Relaxed surfaces of TiAlGa2 (P4/mmm)

Miller indices refer to the conventional cell with roughly a = 3.9 Å, c = 3.9 Å. A slab's termination, or an adsorbate's site, needn't be the most stable one. Unless it was free, the lattice is the bulk crystal's, which may come from another functional.

A (111) slab with C added as an adsorbate (4 Al, 1 C, 8 Ga and 4 Ti atoms), relaxed in RPBE with the first 8 atoms held:
17
Lattice="5.6645 0 0 2.7841 4.9331 0 0 0 21.6563" pbc="T T F"
Ga 2.835 0.011 5.837
Ga 1.403 2.463 5.837
Al 4.217 2.462 5.929
Ti 0.007 0.004 6.252
Ga 5.619 1.636 8.385
Ga 4.187 4.089 8.385
Al 6.967 4.068 8.353
Ti 2.782 1.624 8.531
Ti 5.559 3.248 10.653
Al 1.374 0.812 10.827
Ga 4.2 0.795 10.792
Ga 2.73 3.219 10.756
Ti 2.759 4.635 13.072
Ga 5.616 4.73 13.066
Al 4.28 2.196 13.451
Ga 1.281 1.958 13.878
C 2.767 3.155 14.26

A (111) slab with C added as an adsorbate (4 Al, 1 C, 8 Ga and 4 Ti atoms), relaxed in RPBE with the first 8 atoms held:
17
Lattice="5.6645 0 0 2.7841 4.9331 0 0 0 21.6563" pbc="T T F"
Ga 2.835 0.011 5.837
Ga 1.403 2.463 5.837
Al 4.217 2.462 5.929
Ti 0.007 0.004 6.252
Ga 5.619 1.636 8.385
Ga 4.187 4.089 8.385
Al 6.967 4.068 8.353
Ti 2.782 1.624 8.531
Ti 5.572 3.246 10.63
Al 1.386 0.79 10.8
Ga 4.162 0.784 10.778
Ga 2.755 3.243 10.802
Ti 2.774 4.845 13.037
Ga 6.952 2.407 13.125
Al 4.162 2.336 13.464
Ga 5.734 4.908 13.73
C 4.036 4.105 14.272

A (111) slab (4 Al, 8 Ga and 4 Ti atoms), relaxed in RPBE with the first 8 atoms held:
16
Lattice="5.6645 0 0 2.7841 4.9331 0 0 0 21.6563" pbc="T T F"
Ga 2.835 0.011 5.837
Ga 1.403 2.463 5.837
Al 4.217 2.462 5.929
Ti 0.007 0.004 6.252
Ga 5.619 1.636 8.385
Ga 4.187 4.089 8.385
Al 6.967 4.068 8.353
Ti 2.782 1.624 8.531
Ti 5.571 3.253 10.63
Al 1.384 0.809 10.803
Ga 4.166 0.79 10.773
Ga 2.735 3.242 10.774
Ti 8.344 4.875 12.907
Al 4.135 2.417 13.233
Ga 6.952 2.414 13.331
Ga 5.519 4.869 13.333
